Relaxed structures: amorphous Zn63W20Ge17 oxide

A learned potential made each cell by melting and quenching, and DFT then relaxed it at 0 K.

A cell of the glass, with its volume free (Ge7O63W8Zn25), relaxed in r2SCAN+rVV10:
103
Lattice="10.9434 0 0 0 10.9434 0 0 0 10.9434" pbc="T T T"
Zn 2.811 2.397 0.103
O 6.794 0.718 0.348
O 3.23 0.433 0.539
Zn 6.139 2.417 0.484
Zn 5.805 10.165 0.847
O 2.978 7.95 0.934
O 4.353 3.072 1.133
W 0.251 4.301 1.2
O 6.669 4.125 1.346
Ge 5.044 4.818 1.428
O 5.535 6.701 1.372
O 1.112 0.119 1.516
O 9.128 0.013 1.685
Zn 9.645 7.25 1.686
O 1.681 3.441 1.917
O 0.285 5.964 1.956
O 7.06 9.067 1.962
O 9.818 3.66 2.146
O 10.843 8.642 2.128
Zn 1.532 7.578 2.201
Ge 10.64 10.372 2.259
O 8.147 6.408 2.413
W 2.98 10.933 2.38
Ge 6.716 7.451 2.49
O 4.715 10.528 2.469
Zn 8.074 4.382 2.644
Zn 3.422 3.126 2.975
O 4.169 4.977 2.958
Zn 7.785 10.526 3.084
O 2.282 9.559 3.322
O 2.741 1.35 3.539
O 2.269 7.229 3.936
O 7.774 1.359 3.977
O 10.556 10.772 3.999
O 6.021 7.288 4.074
O 4.998 2.703 4.264
O 7.314 4.075 4.43
Zn 2.987 5.593 4.426
O 8.365 9.132 4.491
Zn 5.948 5.451 4.785
Zn 9.445 1.353 5.129
W 6.453 2.123 5.134
O 0.086 8.175 5.218
Ge 9.953 9.529 5.173
O 0.179 2.233 5.288
O 2.118 4.08 5.292
W 2.319 8.598 5.276
Zn 1.767 1.115 5.356
Zn 7.047 8.112 5.532
O 5.9 0.501 5.597
O 4.042 8.875 5.572
O 10.435 5.109 5.829
O 4.336 5.379 5.812
O 1.689 10.205 5.797
Zn 8.593 4.542 5.857
Ge 0.586 3.745 6.071
Zn 3.924 3.513 6.214
O 7.376 6.261 6.208
O 8.219 2.397 6.331
O 9.572 10.717 6.424
O 3.103 1.823 6.601
O 2.085 7.373 6.647
Zn 0.067 6.876 6.733
O 5.942 3.008 6.776
Zn 5.09 10.122 6.792
O 6.642 8.981 7.211
Zn 3.651 6.391 7.396
Zn 8.08 10.315 7.522
O 0.512 3.339 7.832
O 8.142 4.438 7.917
Ge 6.98 5.78 7.854
O 10.117 8.358 7.874
O 6.882 0.808 8.119
Ge 3.228 1.113 8.223
W 7.503 2.469 8.222
O 5.313 5.631 8.25
O 2.655 4.846 8.327
O 4.134 10.604 8.309
O 0.063 5.945 8.518
O 1.619 0.703 8.809
Zn 0 1.71 9.053
O 9.023 2.068 9.117
O 7.606 6.773 9.146
Zn 6.815 8.551 9.147
Zn 4.634 4.09 9.18
O 3.486 7.384 9.168
O 3.741 2.422 9.303
W 1.133 4.666 9.259
O 8.349 9.699 9.434
O 6.426 3.179 9.514
Zn 9.235 5.932 9.621
W 10.25 8.949 9.553
O 1.061 8.853 9.907
O 10.415 10.809 10.065
O 1.004 3.014 10.408
O 5.427 8.675 10.521
Zn 1.659 10.613 10.459
O 10.167 4.595 10.561
Zn 8.56 0.313 10.736
O 9.665 7.637 10.686
O 1.673 5.399 10.81
O 4.342 5.388 10.772
W 4.194 7.321 10.761

A cell of the glass, with its volume free (Ge6O61W8Zn25), relaxed in r2SCAN+rVV10:
100
Lattice="11.0427 0 0 0 11.0427 0 0 0 11.0427" pbc="T T T"
O 6.254 10.497 0.511
O 8.416 1.362 0.728
W 5.998 8.679 0.845
O 2.503 9.025 1.021
O 2.179 6.043 1.055
W 8.032 3.09 1.253
O 6.838 4.604 1.353
Zn 9.154 10.715 1.412
O 7.62 8.488 1.643
O 10.391 9.165 1.673
O 1.289 2.318 1.813
Zn 5.945 0.586 2.074
Zn 3.166 7.306 2.143
O 3.586 3.05 2.184
Zn 2.41 4.597 2.218
O 4.899 8.394 2.238
O 4.008 0.408 2.283
O 6.588 2.311 2.263
Zn 1.111 9.358 2.335
O 9.295 3.436 2.458
Zn 5.363 3.864 2.463
Zn 9.156 8.092 2.72
W 2.73 1.471 2.865
O 1.391 0.155 3.037
O 9.891 6.387 2.981
Zn 10.931 2.729 3.068
O 3.976 5.687 3.124
O 9 0.02 3.432
O 6.467 10.421 3.518
O 0.955 4.43 3.603
O 2.172 8.232 3.584
Zn 5.066 9.173 4.179
Zn 10.768 0.09 4.265
W 10.731 5.547 4.303
O 5.3 3.956 4.425
O 2.911 1.881 4.622
O 8.742 8.645 4.553
W 7.845 10.165 4.749
O 10.867 1.947 4.833
O 5.158 7.375 4.84
W 4.618 5.678 4.876
O 3.642 10.151 5.045
Ge 2.217 9.09 5.118
O 9.596 4.571 5.244
O 0.566 9.752 5.234
O 0.481 6.646 5.41
O 3.178 5.557 5.862
O 6.554 9.486 5.872
Zn 1.399 2.091 5.98
O 8.54 0.191 6.145
Zn 4.12 0.678 6.115
Zn 9.614 2.799 6.115
Zn 6.038 3.227 6.064
O 5.93 1.228 6.156
O 6.098 5.304 6.237
O 2.259 8.388 6.722
O 7.827 2.798 6.857
Zn 0.227 8.984 7.031
Zn 1.809 6.561 7.053
O 2.55 1.133 7.2
Ge 7.37 1.012 7.3
O 0.166 2.771 7.39
O 8.218 7.007 7.415
Ge 6.695 6.147 7.631
Zn 6.084 9.17 7.714
O 4.839 3.18 7.801
O 0.156 10.703 7.84
O 10.963 7.39 7.967
O 5.54 7.413 8.065
O 1.746 5.088 8.231
O 9.784 4.805 8.322
O 6.558 10.837 8.395
Ge 1.635 0.377 8.487
Ge 0.374 4.067 8.548
Ge 9.553 6.578 8.497
O 8.464 1.42 8.792
Zn 8.197 3.43 8.842
O 6.886 5.009 8.965
O 2.886 10.343 9.168
Zn 10.029 0.311 9.311
O 2.782 7.245 9.481
W 4.718 3.26 9.561
Zn 4.748 6.796 9.738
O 0.77 1.062 9.858
O 3.321 2.277 10.068
O 4.238 4.928 10.142
O 0.768 8.916 10.104
Zn 7.363 0.35 10.172
O 9.174 6.891 10.191
O 6.173 2.508 10.289
O 0.689 3.981 10.28
Zn 2.11 5.474 10.277
W 2.54 8.88 10.259
O 9.037 10.196 10.493
O 4.551 8.788 10.563
O 8.649 3.853 10.738
Zn 7.635 5.69 10.83
Zn 10.002 8.545 10.809
O 6.301 7.107 10.945
Zn 1.532 2.403 10.962

A cell of the glass, with its volume free (Ge7O63W8Zn25), relaxed in r2SCAN+rVV10:
103
Lattice="11.0667 0 0 0 11.0667 0 0 0 11.0667" pbc="T T T"
O 2.758 0.275 0.074
Ge 1.652 4.73 0.102
O 2.423 7.963 0.093
O 5.866 4.477 0.624
O 1.958 3.177 0.803
O 6.262 9.525 0.916
O 4.757 7.181 1.048
Zn 0.524 1.963 1.064
Ge 4.556 5.429 1.251
O 0.942 5.747 1.327
W 0.334 7.657 1.3
W 7.799 4.46 1.432
Zn 8.842 1.22 1.473
O 0.727 9.431 1.51
O 7.451 2.681 1.642
Ge 3.24 0.504 1.751
Zn 3.333 8.241 1.982
O 4.383 1.788 2.121
O 7.169 6.12 2.094
Zn 6.356 7.968 2.055
O 3.746 10.055 2.416
O 1.803 1.166 2.542
O 10.34 1.845 2.503
Zn 2.873 3.067 2.625
O 9.157 4.606 2.638
O 10.217 7.402 2.593
O 3.714 4.909 2.667
O 7.885 0.278 2.844
Zn 6.219 1.593 2.9
O 1.866 7.527 3.027
Zn 1.901 5.658 3.245
O 7.719 8.511 3.327
Zn 8.607 6.706 3.393
Zn 10.432 3.484 3.63
Zn 0.298 0.516 3.714
O 5.006 8.2 3.742
O 1.351 3.912 3.773
Ge 8.44 10.007 3.798
O 6.257 3.284 4.037
O 10.21 9.902 4.102
Zn 4.416 10.118 4.205
Zn 0.819 8.647 4.254
O 5.728 0.405 4.434
O 1.67 10.345 4.767
O 5.991 5.827 4.864
O 8.808 6.684 5.274
W 5.178 7.309 5.319
O 9.726 3.837 5.433
O 10.603 1.228 5.482
Zn 2.07 3.485 5.505
O 7.99 10.397 5.503
O 3.949 4.168 5.612
W 5.653 3.682 5.659
O 3.562 6.847 5.826
O 0.564 7.393 5.814
Ge 6.726 0.632 5.863
O 2.477 1.637 5.874
O 7.836 2.013 6.042
O 3.784 9.745 5.994
Zn 10.138 10.47 6.228
Ge 9.547 2.321 6.34
Zn 8.416 5.056 6.282
W 2.352 11.018 6.412
O 5.395 2.041 6.456
Ge 9.984 7.271 6.454
O 6.072 8.192 6.629
Zn 1.957 6.426 6.789
O 6.701 4.517 6.887
O 1.559 4.542 7.015
O 9.513 8.82 7.073
O 0.83 10.653 7.307
Zn 7.66 9.234 7.372
O 6.383 10.942 7.434
O 9.693 5.986 7.62
Zn 4.818 9.751 7.723
O 9.536 0.529 7.918
O 3.372 0.044 8.009
O 9.956 2.96 7.998
Zn 10.947 4.662 8.058
Zn 5.859 1.7 8.41
Zn 2.469 3.592 8.447
O 2.576 6.989 8.566
O 1.379 1.83 8.699
W 10.909 0.942 9.037
O 4.119 2.925 9.068
O 6.948 2.951 9.278
O 7.331 9.191 9.306
O 5.081 6.099 9.383
O 4.498 8.798 9.411
Zn 3.453 1.183 9.612
Zn 8.748 3.056 9.619
Zn 5.586 4.217 9.634
O 1.051 4.57 9.589
W 3.762 7.234 9.845
O 0.245 10.527 9.897
O 5.471 0.404 9.977
O 10.297 1.935 10.502
W 6.793 10.364 10.524
O 10.565 7.582 10.866
Zn 1.68 9.755 10.853
O 8.195 0.307 10.957
O 8.665 4.561 10.966
O 3.304 5.398 10.976

A cell of the glass, with its volume free (Ge7O63W8Zn25), relaxed in r2SCAN+rVV10:
103
Lattice="11.1167 0 0 0 11.1167 0 0 0 11.1167" pbc="T T T"
O 6.329 3.814 0.216
Zn 8.499 11.046 0.636
W 5.194 11.026 0.717
O 3.299 3.015 0.806
O 3.347 10.615 0.79
O 9.26 1.768 0.873
O 2.735 7.654 1.063
O 10.822 8.121 1.134
O 9.302 4.971 1.178
Zn 2.221 1.408 1.381
O 5.536 1.377 1.616
Zn 5.052 3.301 1.602
O 5.435 9.585 1.909
O 0.37 0.217 2.023
O 0.638 2.867 1.98
Zn 1.061 7.026 1.953
Ge 10.472 1.71 2.153
Zn 3.467 9.139 2.178
Zn 9.629 8.874 2.412
O 8.272 10.289 2.446
O 2.047 5.448 2.607
O 8.129 7.353 2.551
W 9.106 5.815 2.718
O 3.091 0.617 3.007
O 4.858 4.61 3.009
Zn 6.913 9.002 3.049
O 1.702 9.046 3.058
O 10.74 6.297 3.213
Ge 3.566 5.748 3.377
Zn 1.214 3.912 3.494
O 3.925 7.472 3.498
Ge 0.723 10.445 3.538
O 9.789 1.644 3.764
O 8.537 4.569 3.86
O 10.38 9.644 4.026
Zn 8.864 11.047 4.304
Ge 2.805 1.119 4.628
Zn 2.194 8.183 4.646
O 2.481 2.831 4.652
Zn 9.72 3.256 4.812
O 7.189 1.178 4.86
O 6.414 6.136 4.864
O 1.303 0.168 4.981
Zn 5.299 4.566 4.97
O 6.763 8.659 4.965
O 3.415 5.378 5.147
Zn 4.985 7.888 5.125
O 0.193 4.265 5.182
O 9.263 7.018 5.404
O 3.579 9.265 5.435
O 3.935 0.802 5.979
O 5.676 3.125 6.026
Zn 10.902 6.007 6.006
W 7.598 6.876 6.031
O 1.474 7.189 6.066
O 8.784 10.466 6.139
Zn 1.731 3.498 6.285
W 7.047 2.044 6.385
O 8.728 2.821 6.443
Zn 7.035 9.856 6.552
Ge 2.937 6.269 6.826
O 4.573 6.946 6.825
Ge 3.78 10.348 6.78
O 7.775 5.455 7.086
O 6.887 0.626 7.508
O 2.236 4.838 7.525
O 7.27 7.988 7.502
Zn 9.96 10.166 7.463
O 1.352 2.137 7.605
O 5.255 9.784 7.609
Zn 1.402 8.664 7.714
O 10.344 5.477 7.838
O 2.464 10.276 7.927
Zn 9.145 3.876 8.019
O 6.807 2.986 8.36
O 2.499 7.218 8.393
Zn 5.369 7.725 8.436
O 10.747 8.692 8.396
O 10.712 0.388 8.581
Zn 8.76 6.297 8.802
Zn 0.803 5.317 8.941
Zn 5.931 0.036 8.982
W 0.502 1.815 9.122
O 5.918 5.924 9.208
O 10.142 2.865 9.422
O 4.425 3.56 9.394
W 6.209 4.205 9.569
O 8.196 4.616 9.691
O 1.393 3.654 9.858
Zn 2.672 10.67 9.923
O 4.274 8.261 9.999
O 4.493 0.444 10.09
O 9.14 7.534 10.132
O 1.546 9.033 10.22
O 0.744 6.755 10.298
Ge 3.021 3.867 10.428
W 2.703 7.433 10.37
W 10.643 8.472 10.368
O 1.518 1.093 10.471
O 3.191 5.637 10.553
O 9.89 10.046 10.768
O 6.775 10.768 10.826
Zn 9.064 3.496 11.041

A cell of the glass, with its volume free (Ge7O63W8Zn25), relaxed in r2SCAN+rVV10:
103
Lattice="11.018 0 0 0 11.018 0 0 0 11.018" pbc="T T T"
Zn 3.137 9.601 0.022
W 4.728 1.955 0.159
O 2.825 2.217 0.237
Zn 7.851 10.635 0.282
O 4.448 0.114 0.364
O 4.03 7.872 0.43
O 9.828 9.97 0.39
O 4.595 3.893 0.57
O 1.099 5.037 0.853
Zn 7.139 7.961 1.037
Zn 2.763 4.195 1.202
Zn 5.927 5.082 1.197
O 5.968 1.86 1.447
Zn 7.776 2.553 1.455
Zn 1.775 1.212 1.573
O 8.888 7.55 1.683
O 6.88 9.898 1.81
O 2.286 10.416 1.768
O 10.827 1.517 1.886
Zn 8.936 5.69 1.871
O 7.492 4.339 2.039
Ge 4.278 7.284 2.064
Zn 10.164 8.84 2.063
Zn 5.037 10.415 2.132
Zn 1.155 6.322 2.22
O 5.94 6.801 2.187
O 0.931 8.222 2.413
O 3.192 5.974 2.473
O 2.649 2.732 2.781
O 3.956 8.804 2.97
Ge 2.187 9.289 3.143
O 8.642 2.16 3.261
O 9.613 10.384 3.271
O 4.527 0.669 3.464
W 10.097 1.12 3.55
Zn 7.621 9.961 3.612
O 9.307 5.253 3.779
O 5.186 3.514 3.929
O 1.048 5.287 3.906
W 3.954 2.272 3.958
Zn 7.687 4.127 3.986
O 7.107 8.255 4.368
O 0.514 1.599 4.463
Zn 2.811 5.902 4.549
O 1.795 10.207 4.586
O 2.143 7.796 4.712
O 4.666 6.565 4.777
Ge 10.643 5.467 4.884
O 6.874 0.026 5.028
W 6.202 7.15 5.425
O 9.325 0.963 5.546
O 7.385 3.086 5.54
O 3.307 2.062 5.63
Ge 7.627 1.402 5.834
O 7.185 5.686 5.794
Zn 1.744 0.887 5.86
O 10.735 6.891 5.896
O 10.638 9.381 5.854
O 10.475 4.095 6.048
W 1.24 8.689 6.03
O 2.651 5.098 6.345
Zn 6.389 10.01 6.734
O 4.683 10.789 6.843
O 5.832 8.048 6.908
Zn 9.612 10.602 6.885
Zn 6.919 4.219 7.028
O 1.993 10.217 7.043
O 0.982 2.14 7.312
O 4.994 3.596 7.268
O 6.952 1.226 7.474
O 1.527 7.757 7.518
O 8.103 9.517 7.48
Zn 4.92 1.632 7.603
W 10.739 3.352 7.713
W 3.635 4.706 7.765
O 9.213 2.514 7.904
Zn 10.735 6.915 7.871
Ge 3.491 10.347 8.039
O 10.879 5.103 8.464
O 4.379 6.147 8.47
O 8.159 6.761 8.461
O 10.433 10.904 8.568
O 3.309 0.955 8.71
O 7.335 4.161 8.884
Ge 8.325 8.483 8.867
O 2.634 3.894 8.961
Zn 7.629 2.178 9.134
O 10.09 8.364 9.153
O 4.019 9.197 9.203
Zn 1.876 2.004 9.453
O 5.634 2.056 9.645
O 0.097 2.954 9.706
Zn 4.903 7.497 9.737
Ge 7.814 5.588 9.763
W 0.005 10.012 10.02
O 1.452 9.007 10.141
O 7.347 9.039 10.212
Zn 11.007 4.847 10.42
O 0.841 0.544 10.624
O 6.468 6.345 10.631
O 8.363 1.497 10.902
O 9.112 5.194 10.881
Zn 10.282 1.764 10.955

A cell of the glass, with its volume free (Ge6O61W8Zn25), relaxed in r2SCAN+rVV10:
100
Lattice="11.0794 0 0 0 11.0794 0 0 0 11.0794" pbc="T T T"
O 8.555 2.588 0.014
Zn 5.373 4.736 0.006
Zn 3.547 2.529 0.231
O 1.681 7.298 0.405
Zn 6.758 1.79 0.532
W 10.288 2.531 0.634
Zn 8.014 6.496 0.705
O 9.999 6.574 0.726
O 2.843 4.88 0.77
W 3.234 6.693 0.994
O 4.189 8.398 1.305
O 10.997 3.916 1.63
O 9.031 9.56 1.566
Zn 10.726 10.651 1.572
O 2.271 2.393 1.711
Zn 10.418 8.078 1.839
O 10.137 1.324 1.942
O 5.421 4.59 1.95
O 8.132 5.103 2.166
O 7.32 2.276 2.342
Zn 1.756 4.275 2.315
O 0.693 9.308 2.414
Zn 10.007 5.359 2.483
O 4.788 1.724 2.592
Ge 6.91 3.96 2.63
O 6.114 10.427 2.634
Ge 5.007 9.049 2.722
O 2.527 0.035 2.769
O 3.227 6.393 2.811
Zn 7.81 9.322 3.039
W 3.169 1.671 3.249
O 6.32 7.94 3.227
O 9.916 7.076 3.504
Zn 6.396 1.05 3.611
Zn 4.435 4.896 3.674
Ge 1.822 9.665 3.715
O 2.889 3.618 3.862
O 3.626 9.101 3.903
O 0.654 5.139 4.048
O 6.275 4.008 4.29
O 1.469 7.908 4.503
Ge 0.149 6.755 4.603
Zn 3.245 7.279 4.714
O 8.589 9.625 4.84
O 3.38 1.379 5.026
Zn 6.316 7.256 5.015
O 1.089 10.603 4.969
O 4.681 6.17 5.166
Zn 1.798 4.173 5.397
O 6.378 1.157 5.455
O 7.702 6.05 5.537
Ge 7.214 4.369 5.771
O 8.576 3.324 5.862
O 5.509 8.864 5.989
Zn 4.769 0.866 6.345
O 10.826 6.705 6.308
Zn 7.782 1.786 6.624
W 8.795 9.668 6.614
Zn 1.721 10.787 6.652
O 2.494 5.387 6.777
Zn 8.999 6.577 6.846
O 2.769 8.116 6.934
O 1.57 3.018 7.052
O 6.028 4.266 7.061
Zn 4.529 5.586 7.053
O 10.524 9.574 7.129
O 3.623 10.563 7.135
O 8.149 0.065 7.328
O 8.017 8.229 7.318
W 4.371 8.844 7.346
Zn 1.313 6.855 7.497
O 5.002 7.236 8.115
O 5.313 1.215 8.262
O 8.916 5.366 8.295
W 2.214 3.989 8.426
O 1.097 10.873 8.463
O 7.824 2.789 8.579
Zn 5.662 3.073 8.617
O 3.999 4.281 8.581
O 0.294 7.85 9.041
O 1.239 5.393 9.062
O 5.036 9.53 9.075
W 10.979 9.605 9.229
W 8.567 4.132 9.505
O 9.251 9.844 9.535
Ge 5.111 0.155 9.66
O 2.237 2.755 9.735
Zn 5.732 7.696 9.875
Zn 1.869 0.739 9.976
O 10.264 4.094 10.204
O 7.318 5.016 10.49
Zn 0.216 6.232 10.467
O 3.666 0.537 10.593
O 0.176 1.58 10.599
O 6.554 0.107 10.695
O 5.366 2.871 10.655
O 4.526 6.411 10.738
O 0.494 10.031 10.862
O 7.155 7.961 11.014
Zn 7.87 9.725 11.03
